Relaxed structures: Ca3Ba on amorphous HfO2

The learned potential PET-MAD made the oxide and the electrode by melting and quenching. DFT then relaxed the atoms toward forces of 0.1 eV/Å.

A periodic stack of oxide and electrode (Ba6Ca19Hf42O84), relaxed in r2SCAN:
151
Lattice="10.5 0 0 0 10.5 0 0 0 26.2038" pbc="T T T"
Hf 5.46 0.337 0.212
O 8.915 3.183 0.164
Hf 4.099 5.929 0.174
O 7.179 9.387 0.714
Hf 7.053 7.205 0.814
O 1.279 2.372 0.909
O 0.32 7.896 1.119
O 0.683 4.892 1.547
O 3.548 4.489 1.579
O 5.697 5.957 1.569
O 9.007 0.784 1.655
O 3.256 7.082 1.712
O 4.731 9.683 1.67
O 1.97 10.163 1.655
Hf 0.028 9.762 1.934
O 6.171 1.316 2.054
O 8.676 6.629 2.111
Hf 2.072 3.501 2.4
Hf 0.134 6.488 2.576
Hf 3.283 8.886 2.72
Hf 7.062 9.933 2.698
O 6.643 7.97 2.821
Hf 4.31 5.75 3.203
O 3.071 1.95 3.339
Hf 9.18 2.034 3.349
O 9.057 8.982 3.307
Hf 5.064 1.822 3.627
O 1.275 7.964 3.592
O 0.129 0.448 3.659
O 0.46 3.105 3.712
O 5.231 3.86 3.781
O 2.442 4.974 3.903
O 8.123 3.554 4.064
Hf 8.021 7.222 4.064
O 5.51 10.339 4.126
O 7.972 0.672 4.215
O 4.176 7.635 4.157
O 9.683 5.905 4.357
O 2.684 9.979 4.489
Hf 1.633 1.301 4.808
O 6.505 6.092 4.945
Hf 6.492 4.003 5.447
O 7.592 8.733 5.405
Hf 9.44 10.166 5.363
O 5.933 2.002 5.536
Hf 9.805 4.111 5.456
Hf 1.67 8.499 5.521
O 9.92 1.961 5.567
Hf 2.823 4.657 5.876
O 2.583 2.619 6.005
Hf 4.854 6.875 6
O 10.2 8.326 5.951
Hf 6.316 10.348 5.982
O 0.981 10.45 6.238
O 2.709 6.893 6.426
O 0.845 4.804 6.522
O 8.177 4.1 6.63
O 4.878 4.783 6.668
O 5.121 8.943 6.726
O 8.215 0.016 6.975
Ca 8.52 8.221 7.655
Ba 2.064 1.319 8.329
Ba 8.41 2.08 8.434
Ca 1.294 6.212 8.368
Ca 4.84 8.894 9
Ba 4.833 4.287 9.322
Ba 7.635 6.417 11.38
Ba 0.061 9.601 11.659
Ca 0.757 3.463 11.94
Ca 3.242 6.9 12.188
Ca 3.775 0.964 12.731
Ca 7.396 2.549 13.026
Ca 6.538 9.011 14.522
Ba 9.631 5.99 15.088
Ca 5.239 5.399 15.22
Ca 9.864 0.724 15.403
Ca 2.498 8.84 15.368
Ca 2.326 3.123 15.976
Ca 5.849 1.696 16.588
Ca 4.915 8.243 18.218
Ca 1.85 6.038 18.384
Ca 8.639 8.788 18.399
Ca 2.332 0.45 18.495
Ca 9.21 2.962 18.61
Ca 6.77 5.532 18.694
O 5.789 1.801 18.925
Hf 4.396 3.218 19.335
O 8.57 0.496 19.36
O 0.261 4.862 19.572
O 6.44 9.193 19.551
O 8.078 7.062 19.832
O 3.053 4.777 20.021
O 5.343 6.817 20.011
O 8.097 4.36 20.064
Hf 6.691 0.557 20.202
Hf 1.457 3.368 20.225
O 3.13 2.007 20.375
Hf 10.265 0.412 20.457
O 1.782 10.255 20.71
O 10.15 2.449 20.774
O 5.531 4.191 20.774
Hf 9.415 5.844 20.77
O 10.031 8.893 21.008
Hf 6.7 7.9 21.184
Hf 4.245 5.791 21.417
O 7.5 1.818 21.576
Hf 1.503 8.348 21.565
O 5.197 0.61 21.707
Hf 7.247 3.76 21.869
Hf 3.257 0.607 21.969
O 7.355 9.73 22.001
O 2.541 6.66 22.063
O 1.35 3.64 22.262
O 0.104 6.282 22.387
O 8.228 7.284 22.435
O 10.069 0.558 22.481
O 3.238 9.183 22.492
O 5.242 7.348 22.591
Hf 10.118 2.593 22.859
O 3.725 4.603 23.041
Hf 9.198 9.141 23.023
Hf 6.738 0.869 23.383
O 0.747 8.758 23.376
O 5.735 2.686 23.508
O 7.259 4.907 23.537
Hf 1.707 5.349 23.469
O 2.813 1.471 23.701
O 8.272 2.472 23.844
Hf 9.01 6.055 23.952
O 10.147 4.28 24.068
Hf 4.233 8.352 24.14
O 8.292 10.406 24.335
Hf 3.963 3.115 24.403
O 5.369 10.084 24.462
O 9.317 7.958 24.716
O 2.899 6.858 24.821
O 0.281 1.907 24.858
O 2.271 4.092 25.131
Hf 7.151 3.79 25.214
O 0.5 6.105 25.158
Hf 0.876 8.101 25.338
O 2.613 9.412 25.261
O 5.184 4.276 25.599
O 5.381 7.41 25.638
O 6.867 1.609 25.661
Hf 1.95 0.778 25.781
Hf 8.997 1.158 25.765
O 7.896 5.716 25.78
Hf 0.33 3.905 25.961
O 3.866 1.552 26.059
O 0.076 10.17 26.064

A periodic stack of oxide and electrode (Ba6Ca19Hf42O84), relaxed in r2SCAN:
151
Lattice="10.5 0 0 0 10.5 0 0 0 26.0364" pbc="T T T"
O 9.915 7.413 0.027
O 4.668 1.426 0.343
Hf 7.989 0.158 0.417
O 7.499 2.167 0.382
Hf 3.042 7.301 0.521
O 1.635 5.69 0.648
O 9.825 9.724 0.957
O 10.45 2.915 1.16
O 3.992 9.129 1.291
Hf 5.861 8.245 1.616
O 2.556 0.767 1.712
O 5.577 3.524 1.654
O 7.282 6.727 1.681
Hf 0.377 1.083 1.81
O 2.964 3.493 1.841
O 6.62 10.124 1.789
O 4.333 6.631 1.949
O 1.728 8.093 1.9
Hf 1.03 4.296 2.058
Hf 10.278 7.847 2.227
O 8.79 1.041 2.388
Hf 4.234 1.927 2.376
Hf 7.608 2.83 2.39
O 9.936 5.844 2.376
Hf 4.219 4.897 2.886
Hf 2.754 9.499 3.02
Hf 7.985 5.653 3.271
O 6.31 1.682 3.385
O 8.793 8.607 3.383
O 0.877 10.288 3.411
O 0.899 2.49 3.579
O 5.97 8.576 3.65
O 2.13 5.037 3.688
O 4.007 0.406 3.773
O 6.101 5.026 3.83
Hf 7.32 10.286 3.77
O 8.619 3.704 4.013
O 0.605 7.543 4.235
O 4.033 3.097 4.256
O 3.326 8.219 4.485
O 8.924 0.102 5.106
Hf 0.357 0.873 5.12
Hf 1.823 3.532 5.244
O 8.722 6.316 5.203
Hf 2.236 6.561 5.17
Hf 9.595 8.387 5.31
O 6.158 0.034 5.466
Hf 5.172 8.608 5.562
Hf 4.374 1.244 5.651
Hf 5.177 4.625 5.658
O 2.307 1.574 5.851
Hf 9.108 4.374 5.857
O 0.608 5.119 5.869
O 0.565 9.662 6.097
O 10.462 2.64 6.153
O 3.161 4.774 6.25
O 5.183 6.663 6.338
O 7.155 4.539 6.503
O 4.012 9.953 6.592
O 5.177 2.724 6.691
O 2.165 7.246 7.054
Ca 7.745 10.407 7.137
Ca 7.357 6.715 7.333
Ca 2.121 9.441 7.665
Ca 0.428 6.226 8.079
Ca 3.764 6.143 8.155
Ca 6.628 3.293 8.363
Ca 10.492 2.446 8.478
Ba 5.436 9.508 10.574
Ba 10.008 9.342 11.104
Ba 9.344 4.873 11.535
Ca 2.313 1.953 11.619
Ba 3.398 5.957 12.055
Ba 6.394 2.343 13.502
Ca 7.142 8.068 14.182
Ca 3.287 9.789 14.357
Ca 10.046 0.236 14.989
Ca 0.45 6.689 15.118
Ca 2.749 2.941 15.623
Ca 4.159 6.685 15.985
Ca 6.144 0.339 16.991
Ca 9.134 3.367 17.046
Ca 5.885 4.161 17.985
Ba 8.62 8.072 18.267
Ca 1.748 5.013 18.54
O 7.053 10.333 19.163
Ca 2.659 8.977 19.343
O 9.53 2.863 19.417
Hf 3.727 2.059 19.541
O 1.929 2.901 19.509
O 5.715 2.506 19.657
Hf 7.686 1.837 19.802
O 4.056 0.164 19.871
Hf 8.623 4.89 20.043
O 0.052 5.395 19.983
O 5.324 4.939 20.099
O 4.807 8.165 20.063
O 1.026 0.104 20.154
O 2.551 6.276 20.306
O 7.681 6.707 20.294
Hf 0.471 1.977 20.483
Hf 5.766 9.872 20.581
Hf 4.405 6.438 20.949
O 9.894 7.993 20.927
O 7.75 3.455 21.282
O 9.299 0.81 21.462
Hf 0.837 6.462 21.48
O 6.558 1.067 21.568
O 3.855 2.556 21.59
Hf 5.649 3.542 21.577
O 1.94 8.414 21.606
Hf 0.138 9.666 21.749
Hf 8.192 7.479 22.097
O 6.653 8.932 22.196
O 1.128 2.381 22.319
O 9.191 5.681 22.263
O 4.069 4.913 22.426
O 6.424 5.253 22.593
O 1.483 5.125 22.797
O 4.542 7.462 22.858
Hf 7.885 1.15 23.151
Hf 2.771 3.466 23.173
O 9.178 9.029 23.205
Hf 8.094 4.386 23.492
Hf 2.705 8.318 23.507
O 1.088 10.193 23.451
O 9.196 2.698 23.553
O 6.59 2.769 23.636
O 0.703 7.441 23.645
O 7.292 7.105 23.982
Hf 5.053 5.782 24.122
Hf 0.501 1.83 24.248
Hf 6.024 8.837 24.204
O 4.133 9.667 24.24
O 2.75 1.694 24.281
O 6.775 0.18 24.561
O 2.93 6.518 24.628
O 1.201 3.65 24.73
O 4.237 4.005 24.743
O 9.305 0.518 24.753
Hf 0.815 5.643 24.766
O 9.313 5.21 24.911
Hf 10.451 9.196 24.963
O 6.723 4.907 25.228
O 2.035 8.846 25.447
O 5.131 7.38 25.604
Hf 3.072 0.329 25.683
Hf 5.764 2.993 25.666
Hf 8.03 6.564 25.838
O 1.01 0.673 25.875
O 7.313 8.648 25.963

A periodic stack of oxide and electrode (Ba6Ca19Hf42O84), relaxed in r2SCAN:
151
Lattice="10.5 0 0 0 10.5 0 0 0 25.6202" pbc="T T T"
O 1.204 0.473 0.067
Hf 8.407 7.192 0.118
Hf 1.32 4.288 0.539
O 7.871 3.075 0.682
Hf 5.99 9.695 0.834
O 10.25 5.469 1.207
O 2.213 6.122 1.222
O 4 10.441 1.246
O 4.651 2.823 1.311
O 7.594 5.809 1.337
O 2.056 8.727 1.326
O 10.436 2.853 1.395
O 7.462 8.322 1.629
Hf 0.098 0.834 1.665
O 4.803 6.201 1.651
Hf 6.477 2.071 1.805
Hf 0.468 7.412 1.803
O 7.443 0.271 2.007
Hf 8.825 4.258 2.069
O 10.061 9.373 2.127
O 2.454 3.82 2.204
Hf 6.425 6.899 2.727
O 5.25 8.735 2.667
O 1.757 0.755 2.775
Hf 3.334 9.339 2.849
Hf 3.5 2.151 3.137
Hf 3.36 5.489 3.057
O 5.316 1.165 3.25
O 7.737 2.807 3.27
Hf 8.409 9.608 3.273
O 7.422 5.309 3.633
O 2.714 7.516 3.595
O 9.69 0.818 3.749
O 10.357 7.057 3.694
O 4.446 3.858 3.982
O 9.843 4.368 3.954
O 7.845 7.902 4.235
O 5.092 6.304 4.319
O 3.317 10.473 4.546
O 2.088 2.557 4.679
O 2.155 5.293 4.689
Hf 1.044 0.678 4.843
Hf 8.829 6.072 4.925
O 7.506 0.163 5.005
Hf 8.324 2.13 5.062
Hf 6.167 4.498 5.131
Hf 5.304 0.584 5.21
Hf 1.417 7.259 5.184
O 1.006 9.236 5.306
Hf 0.752 4.028 5.438
O 6.213 2.459 5.548
O 10.261 2.152 5.876
O 8.113 4.115 5.92
Hf 3.709 2.942 6.068
O 0.036 5.926 6.1
O 5.29 9.045 6.093
O 7.031 6.375 6.171
Hf 4.909 7.103 6.262
O 4.785 4.754 6.618
O 2.939 7.371 6.595
Ca 7.572 8.902 6.6
O 4.26 1.224 6.866
O 1.929 3.617 7.103
Ca 3.047 9.762 7.098
Ca 0.524 2.004 8.12
Ca 7.532 5.158 8.087
Ba 2.921 5.415 8.783
Ca 10.311 8.73 9.915
Ca 7.68 1.482 10.156
Ba 6.182 8.21 10.52
Ca 3.38 1.022 10.92
Ca 9.857 4.62 11.166
Ca 6.005 4.469 12.132
Ca 0.047 0.765 12.801
Ca 2.76 7.861 13.055
Ca 2.368 3.922 13.48
Ba 6.2 0.676 14.009
Ba 8.905 7.561 14.031
Ca 9.094 3.635 14.778
Ba 5.216 4.451 16.673
Ca 1.528 6.291 16.652
Ca 5.159 8.156 17.087
Ba 2.134 0.757 17.258
Ca 9.164 9.371 17.656
Ca 5.995 0.97 17.945
Ca 8.841 6.061 17.948
Ca 9.145 2.322 18.192
O 1.007 5.964 18.922
O 4.343 4.904 19.054
O 0.419 9.825 19.194
O 0.707 2.241 19.291
O 9.268 4.207 19.396
O 7.035 5.985 19.367
O 5.111 7.851 19.415
O 6.571 2.622 19.596
O 9.094 7.842 19.573
Hf 0.668 7.874 19.658
Hf 0.812 4.206 19.865
Hf 4.219 9.678 20.023
O 6.394 9.969 20.048
O 8.86 1.073 20.17
Hf 4.431 3.15 20.194
Hf 7.144 7.899 20.226
Hf 7.528 4.339 20.37
O 2.773 7.924 20.416
Hf 4.313 6.266 20.51
Hf 0.405 0.759 20.642
O 2.45 0.089 20.683
O 2.632 3.845 20.733
O 4.812 1.202 21.075
Hf 7.098 1.183 21.115
O 5.509 4.569 21.308
O 5.843 6.968 21.737
O 0.421 4.678 21.751
O 8.229 5.626 21.792
O 0.476 7.491 21.777
O 7.455 3.065 22.144
O 1.409 1.963 22.237
O 7.549 8.666 22.163
O 3.08 6.061 22.263
O 4.276 9.206 22.346
O 10.078 0.134 22.446
Hf 3.253 0.924 22.447
Hf 2.286 8.05 22.479
O 3.794 2.898 22.859
Hf 2.168 4.208 22.892
O 7.294 0.623 23.046
Hf 9.878 6.022 23.02
Hf 6.63 5.088 23.119
Hf 5.796 8.286 23.321
O 1.954 9.949 23.342
Hf 8.748 9.605 23.529
O 9.582 2.875 23.904
Hf 0.389 1.439 24.002
O 9.613 7.837 24.086
O 0.852 5.265 24.203
O 5.498 6.415 24.182
Hf 7.773 2.208 24.34
O 6.084 3.523 24.305
O 8.262 5.614 24.277
O 3.838 0.812 24.389
O 2.524 7.699 24.458
O 1.819 2.846 24.696
O 7.206 8.867 24.817
Hf 4.338 2.713 24.929
O 3.425 4.651 24.901
O 9.166 0.559 24.979
O 4.71 8.595 25.22
Hf 2.787 9.696 25.281
Hf 3.841 6.512 25.487
O 6.211 1.11 25.583

A periodic stack of oxide and electrode (Ba6Ca19Hf42O84), relaxed in r2SCAN:
151
Lattice="10.5 0 0 0 10.5 0 0 0 25.7738" pbc="T T T"
Hf 5.489 4.641 0.137
O 8.68 8.949 0.073
O 9.492 0.756 0.204
O 4.381 0.409 0.331
O 10.313 4.63 0.328
Hf 3.047 1.986 0.532
Hf 7.391 7.441 0.502
Hf 3.567 7.413 0.626
O 8.405 3.18 0.74
O 6.988 0.203 1.135
O 1.434 0.982 1.123
O 1.834 6.495 1.198
O 5.463 8.091 1.195
O 9.311 6.77 1.394
O 0.523 9.289 1.543
O 6.939 5.571 1.555
O 4.293 5.761 1.639
O 5.63 3.226 1.732
O 3.215 8.97 1.844
O 2.875 3.403 1.919
Hf 7.347 2.022 2.043
Hf 9.02 4.828 1.981
Hf 9.093 9.649 1.978
Hf 5.134 9.999 2.001
O 7.599 8.409 2.526
O 3.514 0.986 2.626
Hf 2.485 5.189 2.78
Hf 1.909 10.212 2.808
O 0.287 4.354 3.01
O 8.798 0.787 3.093
O 8.221 3.341 3.271
Hf 5.533 5.549 3.339
O 5.993 1.278 3.417
Hf 4.3 2.779 3.565
O 8.45 5.908 3.89
O 9.871 8.918 3.969
O 4.993 9.488 3.957
O 0.871 0.934 4.191
O 3.698 6.256 4.275
O 1.135 6.362 4.335
Hf 0.51 2.965 4.423
O 2.547 3.736 4.444
Hf 7.853 7.854 4.469
O 5.87 4.001 4.567
O 2.354 9.091 4.57
O 6.008 7.108 4.786
Hf 9.464 0.172 5.035
Hf 7.815 3.432 5.234
Hf 4.171 8.123 5.191
Hf 5.822 0.453 5.327
Hf 9.929 5.578 5.269
O 7.632 9.794 5.273
O 4.23 1.708 5.41
Hf 0.832 8.044 5.62
O 9.468 2.1 5.667
Hf 2.438 5.379 5.905
O 0.761 4.049 6.117
O 9.034 7.341 6.056
O 6.886 1.923 6.216
O 0.078 9.802 6.545
O 4.882 9.547 6.586
O 8.415 4.659 6.701
Ba 2.481 0.527 6.768
O 0.821 6.401 6.891
O 3.516 4.989 7.43
Ca 9.927 3.231 7.779
Ba 5.32 3.362 7.869
Ca 8.334 6.471 8.069
Ca 5.581 9.334 8.758
Ca 9.927 9.879 8.796
Ba 2.323 6.494 9.141
Ca 1.453 2.139 10.892
Ca 8.18 2.355 10.923
Ca 5.895 6.092 11.359
Ca 4.841 1.072 11.916
Ba 9.818 5.717 11.95
Ca 8.198 9.43 12.293
Ca 1.77 9.054 12.71
Ca 2.918 4.749 13.758
Ca 6.861 3.78 14.249
Ca 10.449 1.797 14.399
Ca 5.142 8.077 14.497
Ca 3.649 1.101 15.422
Ca 8.605 7.292 15.477
Ca 7.526 0.756 16.562
Ba 1.762 8.358 17.291
Ba 5.01 4.396 17.701
Ca 9.411 3.928 17.837
Ca 5.618 8.217 18.357
O 8.424 1.638 18.518
O 7.489 4.341 19.024
O 10.418 8.973 19.047
Hf 9.984 0.337 19.323
O 3.136 4.463 19.627
O 3.492 8.425 19.557
O 5.344 6.3 19.698
O 5.335 2.652 19.794
Hf 7.349 2.564 20.031
O 5.89 9.723 19.988
O 8.04 7.663 20.066
Hf 3.124 6.396 20.191
Hf 10.232 7.275 20.269
O 2.913 1.064 20.413
Hf 7.151 5.798 20.407
O 8.474 10.419 20.532
Hf 3.641 2.943 20.762
Hf 4.021 9.884 20.766
O 9.286 2.798 20.938
O 0.363 0.721 21.087
O 1.326 5.98 21.243
Hf 7.192 9.037 21.368
Hf 0.002 4.363 21.568
O 6.942 4.227 21.733
O 9.087 5.842 21.652
O 6.986 1.58 21.776
O 0.207 8.241 21.89
Hf 9.067 1.066 22.248
O 1.777 3.173 22.152
O 3.596 6.944 22.159
O 6.764 6.96 22.281
O 2.597 9.562 22.287
O 4.295 3.923 22.438
O 5.24 9.202 22.378
Hf 1.88 0.996 22.454
O 4.103 1.327 22.59
Hf 1.752 7.673 22.933
O 8.208 9.84 22.989
Hf 5.906 2.678 23.094
Hf 7.941 5.416 23.411
O 9.589 4.056 23.457
O 0.177 0.972 23.649
Hf 5.17 7.358 23.554
Hf 2.773 4.282 23.885
O 8.354 1.837 23.997
O 1.431 5.861 23.991
Hf 4.422 10.321 24.111
O 6.001 1.057 24.306
O 6.734 3.967 24.397
O 2.466 0.5 24.496
O 8.907 6.611 24.618
O 3.63 8.366 24.558
O 0.92 8.364 24.716
O 6.24 8.911 24.655
O 4.023 5.792 24.797
O 6.407 6.308 24.849
Hf 7.663 0.008 24.866
O 1.605 3.033 24.979
O 4.211 3.224 25.025
Hf 9.887 2.839 25.089
Hf 0.703 10.288 25.416
Hf 0.178 6.574 25.657

A periodic stack of oxide and electrode (Ba6Ca19Hf42O84), relaxed in r2SCAN:
151
Lattice="10.5 0 0 0 10.5 0 0 0 25.2387" pbc="T T T"
Hf 6.781 6.978 0.034
Hf 0.777 1.269 0.135
Hf 4.345 10.469 0.093
Hf 5.578 3.872 0.158
Hf 1.924 4.294 0.416
Hf 10.203 8.437 0.449
Hf 7.58 0.975 0.846
O 5.426 1.699 0.915
O 7.391 5.205 0.896
O 9.503 1.912 0.996
O 1.05 9.965 0.963
O 10.238 4.609 1.136
O 8.816 9.756 1.21
O 1.748 2.459 1.507
O 1.256 7.553 1.476
O 3.848 9.426 1.764
O 6.485 7.378 2.012
O 5.273 4.332 2.106
O 2.11 5.233 2.107
O 9.361 7.344 2.076
O 7.413 2.506 2.344
O 6.663 10.26 2.282
Hf 9.321 3.137 2.714
Hf 2.032 9.064 2.656
Hf 0.428 6.058 2.785
Hf 7.936 8.672 2.779
O 3.845 1.175 2.997
Hf 6.73 5.552 3.001
Hf 5.442 2.543 3.072
O 8.722 4.931 3.433
O 1.163 0.264 3.505
Hf 2.168 2.236 3.486
Hf 5.041 10.091 3.464
O 0.586 3.611 3.727
O 1.158 7.749 3.979
O 3.74 3.352 4.145
O 9.036 1.915 4.339
O 3.577 9.005 4.346
O 9.037 9.447 4.271
O 5.078 6.066 4.367
O 7.688 6.96 4.419
O 6.46 3.87 4.468
O 6.279 8.895 4.484
O 5.951 1.188 4.585
Hf 10.243 0.428 5.001
O 0.261 5.748 5.052
O 1.379 1.893 5.439
Hf 4.677 4.398 5.641
Hf 8.783 5.736 5.553
Hf 4.68 7.595 5.584
Hf 7.374 2.26 5.79
Hf 7.749 8.87 5.915
Hf 0.886 3.852 5.951
Hf 0.87 7.682 5.999
O 8.822 3.802 6.174
O 0.65 9.669 6.298
O 8.238 0.316 6.372
O 2.704 4.369 6.389
O 9.271 7.611 6.403
O 2.834 7.65 6.512
O 5.629 2.994 6.758
Ba 2.867 0.311 6.935
O 6.074 8.24 6.931
Ca 2.874 5.941 8.089
Ca 9.156 4.015 8.433
Ca 6.397 6.991 8.773
Ba 9.073 0.364 8.934
Ca 5.641 3.08 8.975
Ca 10.405 7.21 9.925
Ca 1.718 2.955 10.375
Ca 3.515 9.445 10.647
Ca 8.021 4.704 11.852
Ca 4.012 5.788 11.895
Ca 7.25 8.777 12.458
Ca 0.433 0.013 12.565
Ca 4.938 1.972 12.795
Ca 0.298 6.861 13.603
Ca 1.454 3.327 14.263
Ca 3.59 9.008 14.299
Ca 8.402 2.242 14.529
Ba 6.144 5.752 15.417
Ca 0.321 9.687 16.308
Ba 6.891 10.147 16.792
Ca 9.221 5.437 16.889
Ba 3.92 1.922 17.157
Ba 3.07 6.273 17.791
O 7.069 5.671 18.197
Ca 10.457 1.989 18.364
O 0.171 6.394 18.355
O 0.563 9.964 18.537
O 6.277 1.818 18.705
O 8.989 3.861 18.821
O 4.553 4.039 18.916
Hf 6.782 3.767 18.971
O 3.953 10.421 19.149
O 2.144 1.947 19.221
Hf 7.062 7.425 19.207
O 5.106 7.423 19.321
O 2.398 8.287 19.433
O 6.983 9.719 19.387
O 8.948 8.348 19.547
Hf 0.402 8.014 19.581
Hf 10.487 4.869 19.69
Hf 2.068 0.008 19.951
Hf 3.033 3.55 20.13
Hf 5.518 0.575 20.157
O 2.163 5.441 20.228
O 9.793 1.296 20.581
Hf 8.701 10.065 20.614
Hf 3.876 8.089 20.794
O 6.815 3.873 20.945
O 4.417 2.071 21.08
O 7.573 6.589 21.084
O 0.461 9.44 21.137
O 0.002 6.613 21.157
O 0.43 3.879 21.382
O 7.167 0.748 21.521
O 5.237 9.402 21.517
O 2.002 1.149 21.896
O 4.481 6.283 21.906
Hf 6.297 5.43 22.143
Hf 0.114 2.072 22.238
O 2.829 3.883 22.189
O 8.296 8.977 22.238
Hf 1.531 5.536 22.308
O 2.421 7.533 22.261
Hf 9.114 7.091 22.741
Hf 7.041 2.222 22.944
O 8.898 2.957 22.93
Hf 1.679 9.571 22.896
Hf 3.642 2.244 23.05
Hf 6.519 9.609 23.116
O 5.552 3.638 23.214
O 6.034 7.563 23.381
O 5.194 0.897 23.479
O 10.264 5.534 23.517
O 0.138 0.507 23.605
O 7.738 5.528 23.567
O 0.259 8.255 23.695
Hf 3.885 7.044 23.759
O 7.672 0.598 24.077
O 3.406 8.97 24.123
O 2.376 5.754 24.217
O 0.66 3.135 24.285
O 2.695 0.927 24.434
Hf 9.13 4.222 24.623
O 8.548 7.661 24.667
O 7.374 2.965 24.901
O 3.62 3.402 24.913
O 5.056 5.849 24.953
O 5.997 9.344 25.097

A periodic stack of oxide and electrode (Ba6Ca19Hf42O84), relaxed in r2SCAN:
151
Lattice="10.5 0 0 0 10.5 0 0 0 25.6438" pbc="T T T"
O 9.682 0.27 0.088
O 3.516 4.035 0.063
Hf 2.79 2.073 0.229
Hf 8.299 5.532 0.234
O 1.341 6.004 0.354
Hf 6.316 2.896 0.553
Hf 5.341 10.371 0.64
O 4.212 8.689 0.945
Hf 5.689 7.055 0.964
O 4.635 1.809 1.11
O 8.182 3.593 1.09
O 1.504 8.464 1.134
O 6.872 8.927 1.114
O 1.989 0.616 1.408
O 3.792 6.326 1.441
O 9.537 8.171 1.519
O 9.785 5.435 1.729
Hf 0.147 10.005 1.701
Hf 10.316 3.464 1.769
O 2.012 3.128 1.876
O 7.355 6.327 1.904
O 5.507 4.118 2.115
Hf 0.61 6.92 2.197
O 10.241 1.564 2.413
Hf 3.523 4.529 2.358
O 5.298 10.414 2.649
O 6.984 2.053 2.847
O 8.626 10.088 2.814
Hf 7.88 8.207 2.893
O 5.609 7.724 3.099
Hf 3.944 8.997 3.222
Hf 1.823 1.563 3.379
Hf 7.129 4.155 3.369
O 1.631 5.452 3.448
O 0.77 10.181 3.607
O 2.039 7.948 3.704
Hf 8.681 1.275 3.853
O 3.559 2.878 3.867
O 9.01 3.426 3.874
O 9.74 7.479 4.017
O 3.269 0.272 4.106
Hf 5.26 1.413 4.061
O 4.27 5.493 4.097
O 7.372 5.869 4.421
Hf 0.426 4.088 4.686
O 6.008 3.489 4.916
O 7.329 8.457 4.885
O 0.867 2.233 5.088
Hf 2.656 6.536 5.094
O 7.109 0.952 5.199
Hf 5.713 6.888 5.173
O 4.095 8.277 5.22
Hf 0.469 9.014 5.235
O 9.512 0.17 5.493
Hf 4.09 3.878 5.757
O 2.136 4.635 5.848
Hf 8.695 6.727 5.789
O 4.453 1.735 6.076
O 9.833 5.16 6.086
Hf 4.063 10.24 6.197
O 4.365 5.922 6.43
O 1.367 7.343 6.373
Hf 7.787 9.831 6.386
O 1.758 10.033 6.373
O 9.399 8.439 6.62
O 6.96 6.809 6.807
Ca 0.38 1.277 7.148
Ca 6.519 2.282 7.064
O 5.848 9.905 7.083
Ca 0.911 5.24 7.797
Ca 1.969 8.688 8.2
Ba 5.552 5.971 8.807
Ca 5.608 9.889 9.325
Ca 3.483 2.571 9.602
Ca 9.322 8.805 10.024
Ba 7.974 2.255 10.719
Ca 2.881 8.213 11.563
Ba 0.36 5.146 12.07
Ca 1.101 1.037 12.16
Ca 6.652 8.297 12.689
Ca 4.509 4.708 12.959
Ca 4.732 0.986 13.409
Ca 10.157 8.715 14.321
Ca 8.7 1.846 14.657
Ca 3.461 7.764 15.048
Ca 7.675 5.695 15.143
Ca 1.891 0.892 16.377
Ba 0.754 5.15 16.669
Ba 6.234 9.788 17.033
Ba 4.789 4.018 17.376
Ca 8.295 3.028 18.138
Ca 10.076 9.409 18.698
O 1.653 0.344 18.931
O 7.024 4.702 18.852
Hf 8.131 6.54 18.883
O 10.171 7.032 18.885
O 7.737 8.578 18.915
Hf 0.992 2.283 19.3
O 5.01 9.755 19.46
O 1.332 4.295 19.681
O 9.569 2.168 19.78
Hf 3.415 0.336 20.041
O 4.588 3.972 19.958
O 6.458 6.789 20.204
Hf 0.496 6.051 20.458
Hf 6.494 8.878 20.515
O 2.575 2.166 20.614
O 8.989 5.508 20.623
Hf 6.235 4.817 20.747
O 9.338 10.129 20.714
O 2.586 6.192 20.754
Hf 2.998 4.165 21.143
O 2.645 9.454 21.284
Hf 8.528 1.351 21.382
O 7.47 3.248 21.396
O 6.745 0.363 21.476
O 0.657 7.689 21.673
O 4.965 8.1 21.971
O 4.273 0.798 22.061
O 4.642 5.202 22.148
Hf 2.974 7.598 22.12
O 7.78 8.287 22.109
O 0.462 4.922 22.259
Hf 9.785 8.976 22.348
Hf 8.898 4.507 22.396
O 9.594 2.595 22.744
O 7.135 5.537 22.714
O 0.595 10.479 22.875
Hf 2.708 0.056 23.137
O 2.78 3.811 23.19
Hf 5.872 0.834 23.329
Hf 6.394 7.359 23.26
O 8.541 0.343 23.372
O 2.447 6.326 23.723
O 2.74 8.758 23.916
O 5.659 2.816 24.068
Hf 4.612 4.617 24.077
O 6.267 9.428 24.149
Hf 10.319 1.371 24.16
O 1.852 1.475 24.22
Hf 1.156 4.809 24.212
O 9.587 8.431 24.226
O 9.506 5.087 24.318
O 4.165 0.5 24.637
O 4.802 6.758 24.65
O 7.408 7.231 25.053
Hf 8.171 9.428 25.1
O 0.553 3.116 25.378
O 6.339 4.867 25.443
O 6.881 0.986 25.501
Hf 2.767 7.422 25.511
